Relaxed surfaces of Sr3Hf2O7 (Ccce)

Miller indices refer to the conventional cell with roughly a = 5.7 Å, b = 21.3 Å, c = 5.7 Å. A slab's termination, or an adsorbate's site, needn't be the most stable one. Unless it was free, the lattice is the bulk crystal's, which may come from another functional.

A (111) slab (12 Hf, 42 O and 18 Sr atoms), relaxed in r2SCAN+rVV10 with the first 26 atoms held:
72
Lattice="8.0695 0 0 2.0174 10.8168 0 0 0 27.2919" pbc="T T F"
Sr 1.009 5.032 11.664
Sr 5.043 5.032 11.664
O 3.446 7.053 12.047
O 6.641 7.053 12.048
Sr 5.043 8.971 12.412
Sr 9.078 8.971 12.412
O 5.044 2.714 12.85
O 3.026 0.555 12.868
O 7.061 0.555 12.868
Hf 3.026 2.603 13.256
Hf 7.061 2.603 13.256
O 3.026 4.656 13.646
O 7.061 4.656 13.646
O 9.078 6.755 13.617
O 1.009 2.557 13.675
Hf 3.026 6.709 14.036
Hf 7.061 6.709 14.036
O 5.043 6.598 14.442
O 3.026 8.756 14.424
O 7.061 8.756 14.424
Sr 1.009 0.341 14.88
Sr 5.044 0.341 14.88
O 3.446 2.259 15.244
O 6.641 2.259 15.245
Sr 1.009 4.28 15.628
Sr 5.044 4.28 15.628
Sr 9.072 6.068 8.011
O 2.693 8.047 8.137
O 7.439 8.003 8.12
O 1.003 3.495 8.587
Sr 4.965 9.625 8.622
Sr 9.078 9.673 8.774
O 2.971 1.21 9.258
O 7.1 1.256 9.312
Hf 2.949 3.24 9.347
Hf 7.124 3.262 9.36
O 5.033 3.338 9.459
O 2.854 5.349 9.627
O 7.228 5.364 9.632
O 5.041 7.572 9.83
Hf 3.054 7.41 10.015
Hf 7.025 7.435 10.004
O 9.079 7.373 10.42
O 7.075 9.496 10.547
O 3.021 9.48 10.573
Sr 5.024 1.056 10.881
Sr 1.004 1 11.008
O 2.581 3.08 11.254
O 7.506 3.111 11.268
O 2.581 6.201 16.023
O 7.506 6.232 16.038
Sr 9.083 8.312 16.284
Sr 5.063 8.256 16.411
O 5.029 10.632 16.745
O 9.083 10.648 16.719
O 1.008 1.938 16.872
Hf 3.062 1.877 17.288
Hf 7.033 1.901 17.276
O 5.046 1.74 17.462
O 2.859 3.948 17.66
O 7.233 3.963 17.665
O 5.054 5.974 17.833
Hf 2.963 6.05 17.932
Hf 7.138 6.072 17.945
O 2.987 8.056 17.98
O 7.116 8.102 18.033
Sr 3.026 10.456 18.518
O 9.084 5.817 18.705
Sr 7.139 10.504 18.67
O 2.648 1.309 19.172
O 7.394 1.265 19.155
Sr 1.015 3.243 19.281

A (001) slab (8 Hf, 28 O and 12 Sr atoms), relaxed in r2SCAN+rVV10 with the first 20 atoms held:
48
Lattice="5.706 0 0 -2.853 10.627 0 0 0 26.2185" pbc="T T F"
O 0 1.14 11.683
Sr 2.853 1.305 11.683
Hf 0 3.224 11.683
O 0 5.314 11.683
Sr 2.853 5.314 11.683
Hf 0 7.403 11.683
Sr 2.853 9.322 11.683
O 0 9.487 11.683
O 3.983 3.257 12.812
O 1.723 7.37 12.812
O 1.13 3.257 13.406
O -1.13 7.37 13.406
O 2.853 1.14 14.536
Sr 0 1.305 14.536
Hf 2.853 3.224 14.536
Sr 0 5.314 14.536
O 2.853 5.314 14.536
Hf 2.853 7.403 14.536
Sr 0 9.322 14.536
O 2.853 9.487 14.536
O 1.039 3.181 7.858
O -1.039 7.446 7.858
Sr 0 5.314 8.777
O 2.853 5.314 8.801
Sr -0.085 1.284 8.909
Hf 2.671 3.229 8.891
Hf 3.035 7.398 8.891
Sr 0.085 9.343 8.909
O 3.008 1.196 9.015
O 2.698 9.431 9.015
O 4.599 3.32 9.925
O 1.107 7.307 9.925
O 1.768 3.277 10.619
O -1.768 7.351 10.619
O 4.621 3.277 15.6
O 1.085 7.351 15.6
O 1.746 3.32 16.293
O -1.746 7.307 16.293
O 0.155 1.196 17.203
O -0.155 9.431 17.203
Sr 2.768 1.284 17.31
Hf -0.182 3.229 17.328
Hf 0.182 7.398 17.328
Sr 2.938 9.343 17.31
O 0 5.314 17.418
Sr 2.853 5.314 17.442
O 3.892 3.181 18.361
O 1.814 7.446 18.361

A (221) slab (20 Hf, 70 O and 30 Sr atoms), relaxed in r2SCAN+rVV10 with the first 48 atoms held:
120
Lattice="11.0033 0 0 -1.4795 12.6731 0 0 0 28.5147" pbc="T T F"
O 6.825 9.28 11.869
Hf 2.374 10.554 11.909
Sr 9.743 1.137 12.092
O 7.565 2.409 12.127
O 9.163 7.493 12.13
O 2.113 12.584 12.149
Sr 5.132 4.453 12.396
O 2.853 5.713 12.407
O 4.392 10.789 12.396
O 1.101 1.413 12.663
Sr 0.52 7.768 12.701
Hf 6.41 11.025 12.884
Hf 3.114 1.648 13.149
Sr 9.004 4.905 13.332
O 8.423 11.26 13.371
O 5.132 1.884 13.637
O 6.671 6.96 13.626
Sr 4.392 8.22 13.637
O 7.411 0.089 13.884
O 0.361 5.18 13.903
O 1.959 10.264 13.906
Sr -0.219 11.536 13.942
Hf 7.15 2.119 14.125
O 2.699 3.393 14.165
O 6.825 4.142 14.35
Hf 2.374 5.415 14.39
O 9.163 2.354 14.612
O 2.113 7.445 14.631
Sr 8.264 8.672 14.573
O 6.085 9.944 14.608
O 2.853 0.574 14.889
O 4.392 5.651 14.878
Sr 3.652 11.988 14.878
O -0.379 8.948 15.144
Sr 0.52 2.63 15.182
Hf 6.41 5.887 15.366
Hf 1.634 9.183 15.63
Sr 7.524 12.44 15.814
O 8.423 6.122 15.852
O 6.671 1.822 16.107
Sr 4.392 3.082 16.118
O 3.652 9.418 16.118
O 0.361 0.042 16.384
O 1.959 5.126 16.388
Sr -0.219 6.397 16.423
O 5.931 7.624 16.365
Hf 5.67 9.654 16.606
O 1.219 10.928 16.646
O 2.252 10.878 7.271
Hf 3.341 12.02 8.306
O 5.303 11.862 8.438
Sr 10.437 2.631 8.72
O 8.302 4.569 8.7
Sr 1.734 9.142 8.818
O 4.085 1.087 8.946
Sr 5.976 5.803 8.931
O 3.714 7.907 8.989
O 7.743 10.502 8.995
O 8.235 1.712 9.276
Hf 7.179 12.331 9.256
O 1.719 2.709 9.388
Hf 3.697 3.043 9.54
O 3.594 5.035 9.491
O 10.55 0.344 9.744
O 7.491 7.552 9.675
Sr 5.525 9.451 9.679
O 5.755 3.363 9.944
Sr 9.598 6.181 9.874
O 2.965 11.005 9.929
Sr 1.883 0.287 10.278
Hf 7.794 3.428 10.258
O 1.03 6.721 10.274
Hf 3.096 6.78 10.539
O 9.881 3.672 10.918
Sr 8.995 9.888 10.868
O 6.612 12.124 11.127
O 5.124 6.864 11.218
Sr 5.871 0.722 11.275
O 0.372 10.404 11.341
O 7.459 5.218 11.361
O 3.501 2.75 11.451
Sr 1.208 4.018 11.561
Hf 7.112 7.234 11.63
O 2.698 8.558 11.629
Hf 2.411 0.3 16.884
O 5.346 11.65 16.886
Sr 8.316 3.517 16.954
O 6.023 4.785 17.064
O 2.065 2.317 17.154
Sr 3.653 6.812 17.24
O 7.673 9.804 17.174
O 4.4 0.671 17.297
O 1.432 8.084 17.388
O -0.357 3.863 17.597
Sr -0.95 10.32 17.646
Hf 6.428 0.754 17.976
O 8.494 0.814 18.241
Sr 7.641 7.248 18.236
Hf 1.73 4.106 18.257
Sr -0.074 1.353 18.641
O 3.769 4.172 18.571
O 5.079 9.203 18.586
O 9.978 7.19 18.771
Sr 2.519 10.757 18.836
O 0.553 12.656 18.839
O 5.929 2.5 19.023
Hf 5.826 4.492 18.975
O 7.805 4.825 19.127
O 1.289 5.823 19.238
Hf 0.865 7.877 19.259
O 0.301 9.706 19.52
O 4.33 12.301 19.526
Sr 3.548 1.732 19.584
O 5.439 6.447 19.569
Sr 6.311 11.066 19.697
O 1.222 2.965 19.815
Sr 10.09 4.904 19.795
O 2.741 8.345 20.077
Hf 4.703 8.188 20.209
O 5.793 9.33 21.243

A (112) slab (20 Hf, 70 O and 30 Sr atoms), relaxed in r2SCAN+rVV10 with the first 48 atoms held:
120
Lattice="11.0033 0 0 -2.9589 12.4112 0 0 0 28.3792" pbc="T T F"
O 1.101 0.918 11.792
O 2.699 3.403 11.806
Sr -0.219 7.162 11.811
O 5.192 10.829 11.769
Hf 3.114 1.398 12.04
O 5.132 1.879 12.289
Sr 3.652 8.085 12.289
O 0.634 11.819 12.282
Hf 7.15 2.36 12.538
O 1.959 6.123 12.546
O 9.163 2.84 12.787
Sr 7.524 9.008 12.767
Sr 0.52 3.403 13.078
O -1.118 9.571 13.059
O 6.085 6.288 13.3
Hf 0.894 10.051 13.307
O 7.411 0.592 13.563
Sr 4.392 4.326 13.556
O 2.913 10.532 13.556
Hf 4.931 11.013 13.805
Sr 8.264 5.249 14.034
O 5.346 9.008 14.039
O 2.853 1.582 14.076
O 6.944 11.493 14.054
O 6.671 3.312 14.303
O -0.379 5.812 14.325
O 1.219 8.297 14.34
Sr -1.699 12.056 14.345
Hf 1.634 6.292 14.574
Sr 5.132 0.568 14.823
O 2.113 4.302 14.816
O 3.652 6.773 14.823
Hf 5.67 7.254 15.072
O 0.48 11.017 15.08
Sr 9.004 1.491 15.301
O 7.683 7.734 15.321
O 0.361 2.054 15.592
Sr -0.959 8.297 15.612
Hf 2.374 2.533 15.841
O 4.606 11.182 15.833
O 4.392 3.015 16.09
O 5.931 5.486 16.097
Sr 2.913 9.22 16.09
Hf 6.41 3.496 16.339
O 6.825 1.491 16.573
O 8.423 3.976 16.587
O 1.373 6.476 16.61
Sr 6.784 10.143 16.568
O 1.955 0.259 7.916
Sr 7.648 11.784 8.041
O 5.735 0.976 8.251
O 6.189 8.884 8.252
Hf 3.885 0.227 8.415
O 7.582 3.156 8.515
Sr 4.563 7.029 8.744
O 5.313 11.647 8.739
Hf 7.797 1.275 8.82
O 2.987 4.137 9.041
O 9.89 1.442 9.088
Sr 8.134 7.924 9.214
O 1.206 10.902 9.213
O 6.686 5.934 9.281
Sr 1.244 2.359 9.378
Sr 5.275 3.374 9.602
O 2.091 6.961 9.601
O -0.474 8.592 9.637
Hf 1.535 8.863 9.63
O 3.59 9.311 9.758
Hf 5.573 9.939 9.813
O 3.516 1.226 10.005
Sr 8.936 4.212 10.156
O 7.655 10.527 10.178
O 0.359 4.537 10.639
Hf 2.342 5.132 10.631
Sr -1.007 10.846 10.666
O 7.466 1.305 10.751
O 4.363 5.763 11.021
O 5.987 8.162 10.96
Sr 2.937 11.78 11.144
Hf 6.399 6.133 11.255
Sr 9.736 0.355 11.535
O 6.831 4.115 11.521
O 8.419 6.651 11.562
O 1.444 9.103 11.552
Sr -0.212 4.539 16.844
O 5.121 8.202 16.827
O -1.854 10.654 16.817
O 2.693 0.779 16.858
Hf 0.166 11.172 17.124
Sr 3.628 5.526 17.235
O 0.578 9.143 17.419
O 2.202 11.542 17.358
O 2.058 3.589 17.629
O 9.165 0.357 17.74
Sr 7.572 6.459 17.713
Hf 4.223 12.173 17.748
Sr 0.588 0.682 18.223
O -1.09 6.778 18.201
O 6.008 3.667 18.374
Hf 0.992 7.366 18.566
O 2.975 7.994 18.621
Hf 5.03 8.443 18.749
O 7.039 8.714 18.742
Sr 4.249 1.52 18.778
O 4.474 10.344 18.779
Sr 8.279 2.535 19.001
O -0.121 11.372 19.098
O 5.359 6.403 19.166
Sr -1.569 9.381 19.165
O 6.537 0.757 19.339
O -0.366 3.452 19.291
Hf 1.726 3.618 19.56
O 1.252 5.658 19.64
Sr 2.002 10.276 19.635
O 1.942 1.738 19.864
Hf 5.639 4.667 19.964
O 3.789 3.918 20.128
O 0.376 8.421 20.128
Sr -1.083 5.521 20.338
O 7.569 4.635 20.463

A (113) slab (24 Hf, 84 O and 36 Sr atoms), relaxed in r2SCAN+rVV10 with the first 56 atoms held:
144
Lattice="11.0033 0 0 -4.4384 17.4896 0 0 0 27.2637" pbc="T T F"
Sr 0.52 3.39 11.495
Sr -1.699 12.135 11.495
O 5.346 9.075 11.634
Sr 4.392 4.372 11.834
Sr 2.173 13.117 11.834
O 1.219 8.415 12.034
Sr 8.264 5.355 12.173
Sr 6.045 14.1 12.173
O 7.411 0.678 12.382
O -0.379 5.954 12.38
O 0.48 11.213 12.372
O -2.598 14.699 12.38
Hf 1.634 6.465 12.556
Hf -0.585 15.21 12.556
O 2.853 1.733 12.746
O 6.671 3.477 12.72
O 3.652 6.977 12.733
O 1.433 15.722 12.733
Hf 5.67 7.489 12.91
Hf 3.451 16.234 12.91
O 2.113 4.531 13.084
O 7.683 8 13.086
O 4.606 11.486 13.094
O 5.464 16.745 13.086
Sr -0.959 8.599 13.293
Sr -3.178 17.344 13.293
O 3.866 14.284 13.432
Sr 5.132 0.837 13.632
Sr 2.913 9.582 13.632
O -0.26 13.624 13.832
Sr 9.004 1.819 13.971
Sr 6.784 10.564 13.971
O 0.361 2.419 14.178
O 5.931 5.888 14.18
O -1.858 11.163 14.178
O -1 16.423 14.17
Hf 2.374 2.929 14.354
Hf 0.155 11.674 14.354
O 4.392 3.442 14.531
O 1.373 6.942 14.544
O 5.192 8.686 14.518
O 2.173 12.186 14.531
Hf 6.41 3.954 14.708
Hf 4.191 12.698 14.708
O 8.423 4.465 14.884
O 0.634 9.74 14.882
O 6.204 13.209 14.884
O 3.126 16.695 14.892
Sr -0.219 5.064 15.091
Sr -2.439 13.808 15.091
O 6.825 2.004 15.23
Sr 3.652 6.046 15.43
Sr 1.433 14.791 15.43
O 2.699 1.344 15.63
Sr 7.524 7.029 15.769
Sr 5.305 15.774 15.769
O 4.649 13.313 7.804
Sr 3.029 11.553 8.447
O -0.303 15.532 8.599
Sr 6.719 12.501 8.704
O 0.443 4.627 8.753
O 6.069 7.7 8.832
Sr 9.057 3.755 8.912
O 4.264 5.468 8.878
Hf 2.405 4.76 9.108
Hf 0.042 13.662 9.083
O 2.155 14.09 9.124
O 1.474 8.72 9.183
O 5.229 10.603 9.156
O -1.956 13.201 9.161
Hf 4.19 14.443 9.325
Hf 6.333 5.881 9.387
O 0.698 11.671 9.377
O 7.826 1.117 9.502
O 8.404 6.053 9.588
O 6.75 3.849 9.74
O 6.097 15.147 9.695
Sr -2.495 15.594 9.73
Sr -0.253 7.026 9.802
Sr 3.752 8.065 9.869
Sr 1.451 16.641 10
O 2.722 3.172 10.168
Sr 7.452 9.009 10.249
Sr 9.74 0.078 10.535
O 2.062 5.954 10.564
Hf 0.851 9.991 10.592
O 4.411 12.981 10.604
O 1.14 0.739 10.706
O -1.129 9.36 10.707
Hf 3.094 1.246 10.889
O 5.101 1.624 10.933
O 2.907 10.561 10.904
O 3.633 15.795 10.866
Hf 7.107 2.232 10.968
O -0.029 13.991 11.01
Hf 4.926 10.999 11.089
O -0.878 16.809 11.22
O 9.165 2.955 11.256
O 5.999 6.224 11.299
O 6.923 11.585 11.309
O 2.046 4.195 15.965
O -1.121 7.463 16.008
O 4.484 11.099 16.044
O -3.317 16.323 15.954
Hf -1.32 16.909 16.175
Hf 0.937 8.187 16.296
O 2.943 8.794 16.331
O 3.635 13.917 16.254
Hf 4.95 9.172 16.374
O -0.027 12.113 16.398
O 0.699 17.347 16.359
O 9.174 1.059 16.556
O 6.905 9.679 16.557
Hf 7.194 0.427 16.672
O 5.983 4.465 16.7
Sr -1.696 10.341 16.728
O -0.805 14.927 16.66
Sr 0.592 1.41 17.015
O 5.323 7.247 17.096
Sr 2.155 11.267 17.263
Sr 4.292 2.353 17.395
Sr 8.297 3.392 17.462
O 1.294 6.57 17.524
Sr 6.101 12.314 17.534
O -2.491 12.761 17.568
O -0.359 4.366 17.676
O 0.219 9.301 17.762
Hf 1.711 4.537 17.877
Hf -0.584 13.465 17.939
O 2.908 16.237 17.887
O 6.571 1.699 18.081
O 1.451 13.818 18.14
O 5.562 14.707 18.102
O -1.623 17.305 18.107
Hf 5.64 5.659 18.156
Hf 3.564 14.246 18.181
O 1.976 2.719 18.431
O 3.781 4.951 18.386
Sr -1.013 6.664 18.352
O 7.601 5.792 18.511
Sr -3.113 15.407 18.56
O 3.909 12.376 18.665
Sr 0.577 16.356 18.817
O -1.043 14.595 19.46

A (021) slab (12 Hf, 42 O and 18 Sr atoms), relaxed in r2SCAN+rVV10 with the first 40 atoms held:
72
Lattice="5.706 0 0 -2.853 12.0621 0 0 0 31.9168" pbc="T T F"
O 1.723 0.311 12.166
O 0 2.657 12.188
Sr 2.853 2.657 12.188
O 1.723 5.003 12.21
O -1.13 5.284 12.733
O 2.853 7.684 12.727
Sr 0 7.539 12.805
Hf 0 0.816 13.176
Hf 2.853 5.848 13.713
Sr 0 11.187 14.084
O 3.983 1.38 14.156
O 2.853 11.042 14.162
O 1.13 1.66 14.679
Sr 0 4.007 14.702
O 2.853 4.007 14.702
O 1.13 6.353 14.724
O 3.983 6.634 15.247
O 0 9.033 15.241
Sr 2.853 8.888 15.319
Hf 2.853 2.166 15.69
Hf 0 7.197 16.227
Sr 0 0.475 16.598
O 2.853 0.329 16.676
O 4.576 2.729 16.67
O 1.723 3.01 17.193
O 0 5.356 17.215
Sr 2.853 5.356 17.215
O 1.723 7.702 17.238
O -1.13 7.983 17.761
Sr 0 10.238 17.832
O 2.853 10.383 17.754
Hf 0 3.515 18.204
Hf 2.853 8.547 18.74
Sr 2.853 1.824 19.112
O 0 1.679 19.19
O 3.983 4.079 19.183
O 1.13 4.36 19.706
Sr 0 6.706 19.729
O 2.853 6.706 19.729
O 1.13 9.052 19.751
O 4.732 2.749 7.826
Sr 0.171 4.874 7.949
O 2.653 4.964 8.04
Hf 3.067 3.126 8.751
Sr 0.003 1.227 9.618
O 2.885 1.186 9.572
O 1.128 3.457 9.739
O -1.819 10.942 9.823
O -0.074 6.152 10.087
Sr 2.952 6.107 10.243
O 3.93 3.863 10.339
Hf -0.18 11.512 10.693
Hf 0.052 4.45 11.196
O 4.568 0.084 11.599
Sr 2.769 9.919 11.718
O 0.192 9.813 11.812
O -0.192 11.612 20.105
Sr 2.937 11.506 20.199
O -1.715 9.279 20.318
Hf 2.801 4.913 20.72
Hf 0.18 9.912 21.223
O -1.077 5.5 21.577
Sr -0.099 3.255 21.673
O 2.927 3.211 21.829
O 1.819 10.483 22.094
O 1.725 5.906 22.177
Sr 2.85 8.136 22.299
O -0.032 8.177 22.344
Hf -0.214 6.237 23.165
O 0.2 4.399 23.877
Sr 2.682 4.489 23.967
O 3.827 6.614 24.091

A (110) slab (8 Hf, 28 O and 12 Sr atoms), relaxed in r2SCAN+rVV10 with the first 18 atoms held:
48
Lattice="5.7061 0 0 0 11.0033 0 0 0 26.9146" pbc="T T F"
Hf 4.28 4.593 11.538
O 0.297 8.89 11.522
Sr 1.427 6.611 12.08
O 4.28 6.611 12.08
O 0.297 4.332 12.637
Hf 4.28 8.629 12.621
Sr 1.427 10.483 13.119
O 3.15 4.178 13.211
O 4.28 10.642 13.162
O 2.556 8.305 13.704
O 1.427 1.841 13.753
Sr 4.28 2 13.796
Hf 1.427 3.853 14.293
O 5.409 8.151 14.277
O 1.427 5.872 14.835
Sr 4.28 5.872 14.835
O 5.409 3.593 15.393
Hf 1.427 7.89 15.377
O 3.301 5.618 7.854
Sr 4.442 3.602 8.341
O 1.172 3.503 8.399
Hf 1.631 5.393 8.834
O 5.316 9.768 8.925
O 1.406 7.441 9.232
Sr 4.312 7.419 9.281
O 5.398 5.238 9.899
Hf 1.246 9.395 9.897
Sr 4.191 0.175 10.522
O 2.513 4.937 10.522
O 1.628 0.292 10.614
O 4.335 2.634 10.815
Sr 1.349 2.715 10.858
O 3.143 8.977 10.911
O 2.563 3.505 16.004
O 1.371 9.848 16.099
Sr 4.357 9.768 16.056
O 4.078 1.188 16.301
Sr 1.515 1.304 16.392
O 3.193 7.546 16.392
Hf 4.46 3.088 17.018
O 0.308 7.245 17.016
Sr 1.394 5.063 17.633
O 4.3 5.042 17.683
O 0.39 2.715 17.99
Hf 4.075 7.09 18.08
O 4.534 8.979 18.516
Sr 1.264 8.88 18.574
O 2.405 6.865 19.061

A (023) slab (24 Hf, 84 O and 36 Sr atoms), relaxed in r2SCAN+rVV10 with the first 62 atoms held:
144
Lattice="5.706 0 0 -2.853 32.3877 0 0 0 28.6462" pbc="T T F"
Sr 0 15.943 11.983
O 2.853 15.943 11.983
O 1.13 24.683 12.169
Sr 0 30.852 12.213
O 2.853 31.014 12.184
O 3.983 7.307 12.381
Hf 2.853 13.886 12.351
O 4.576 3.154 12.521
Hf 2.853 28.963 12.551
O 2.853 11.834 12.718
Sr 0 11.996 12.689
O -1.13 18.166 12.732
Sr 0 26.906 12.919
O 2.853 26.906 12.919
O 1.723 3.258 13.105
Sr 2.853 9.428 13.149
O 0 9.59 13.12
O 1.723 18.27 13.317
Hf 2.853 24.849 13.287
Hf 0 7.539 13.487
O 1.13 14.117 13.457
Sr 0 22.96 13.625
O 2.853 22.798 13.654
O 1.13 29.129 13.669
O 0 5.482 13.855
Sr 2.853 5.482 13.855
O 3.983 14.222 14.041
Sr 2.853 20.391 14.085
O 0 20.554 14.056
Hf 0 3.425 14.223
O -1.723 29.234 14.253
Hf 0 18.502 14.423
O -1.13 25.081 14.393
O 0 1.373 14.59
Sr 2.853 1.536 14.561
O 1.723 7.705 14.605
O 0 16.445 14.791
Sr 2.853 16.445 14.791
O 1.723 25.185 14.978
Sr 2.853 31.355 15.021
O 0 31.517 14.992
O 4.576 7.81 15.189
Hf 0 14.388 15.159
O 3.983 3.656 15.329
Hf 0 29.466 15.359
O 0 12.337 15.526
Sr 2.853 12.499 15.497
O 3.983 18.668 15.541
O 0 27.409 15.727
Sr 2.853 27.409 15.727
O 1.13 3.761 15.914
O 2.853 10.093 15.928
Sr 0 9.931 15.957
O 1.13 18.773 16.125
Hf 0 25.352 16.095
Hf 2.853 8.041 16.295
O 1.723 14.62 16.266
Sr 2.853 23.462 16.434
O 0 23.3 16.463
O 1.723 29.632 16.477
Sr 0 5.984 16.663
O 2.853 5.984 16.663
O 1.878 17.295 7.842
Sr 3.015 19.255 8.519
O 3.891 13.094 8.598
O -0.256 19.345 8.6
Hf 0.216 17.422 8.85
O -1.871 28.303 8.806
O 0.029 15.344 9.082
Sr 2.863 15.35 9.097
O 1.817 24.056 9.503
O 0.272 30.345 9.546
Sr 2.698 30.264 9.479
Hf -0.182 13.352 9.601
O 4.679 6.868 9.688
Hf -0.196 28.433 9.798
O 3.981 17.458 9.915
Sr 2.76 11.452 9.98
O 0.026 26.352 10.031
O 0.161 11.38 10.11
Sr 2.828 26.357 10.065
O 1.036 2.669 10.441
Sr 0.085 8.925 10.417
O 2.686 9.029 10.469
Hf 0.179 24.331 10.505
O 1.742 13.64 10.619
O 1.1 17.718 10.568
Hf 3.04 7.016 10.704
O 1.751 28.495 10.867
Sr -0.003 4.95 11.014
O 2.881 4.939 11.01
O 2.877 19.994 11.039
O -0.193 22.375 11.043
Sr 2.929 22.485 10.965
Sr -0.034 19.921 11.11
O -1.09 13.749 11.287
Hf 2.675 2.9 11.449
O -1.086 28.713 11.52
Hf 2.894 17.954 11.592
O -1.721 24.65 11.55
O 1.132 7.106 11.786
Sr -0.06 1.065 11.919
O 2.999 0.939 11.998
O 2.707 20.988 16.648
Sr 0.06 20.861 16.727
O -1.132 14.821 16.86
Hf 2.812 3.973 17.054
O -1.767 25.601 17.126
O -1.132 29.665 17.096
Hf 3.031 19.027 17.197
O 1.09 8.178 17.36
Sr 0.034 2.006 17.536
O 2.829 1.933 17.607
Sr 0.003 16.977 17.632
O 2.825 16.988 17.636
O -2.66 31.939 17.603
Sr -0.076 31.83 17.681
O 1.102 25.82 17.779
Hf 2.666 14.911 17.942
O 3.964 8.287 18.028
O 4.606 4.209 18.078
Hf 2.674 29.983 18.141
O 3.02 12.898 18.177
Sr -0.085 13.002 18.229
O -1.036 19.258 18.205
O -0.161 10.547 18.537
Sr 0.025 27.957 18.581
O 2.827 27.963 18.615
O 1.725 4.469 18.731
Sr 2.946 10.475 18.666
Hf 3.049 25.882 18.848
Hf 0.182 8.575 19.045
O 1.027 15.059 18.958
O 2.581 23.969 19.1
O 1.036 30.258 19.143
Sr 0.155 24.051 19.167
Sr 2.843 6.577 19.549
O -0.029 6.583 19.564
Hf -0.216 4.505 19.796
O -0.982 26.012 19.84
O 0.256 2.582 20.047
O 1.815 8.833 20.048
Sr 2.691 2.672 20.127
O 3.828 4.632 20.804
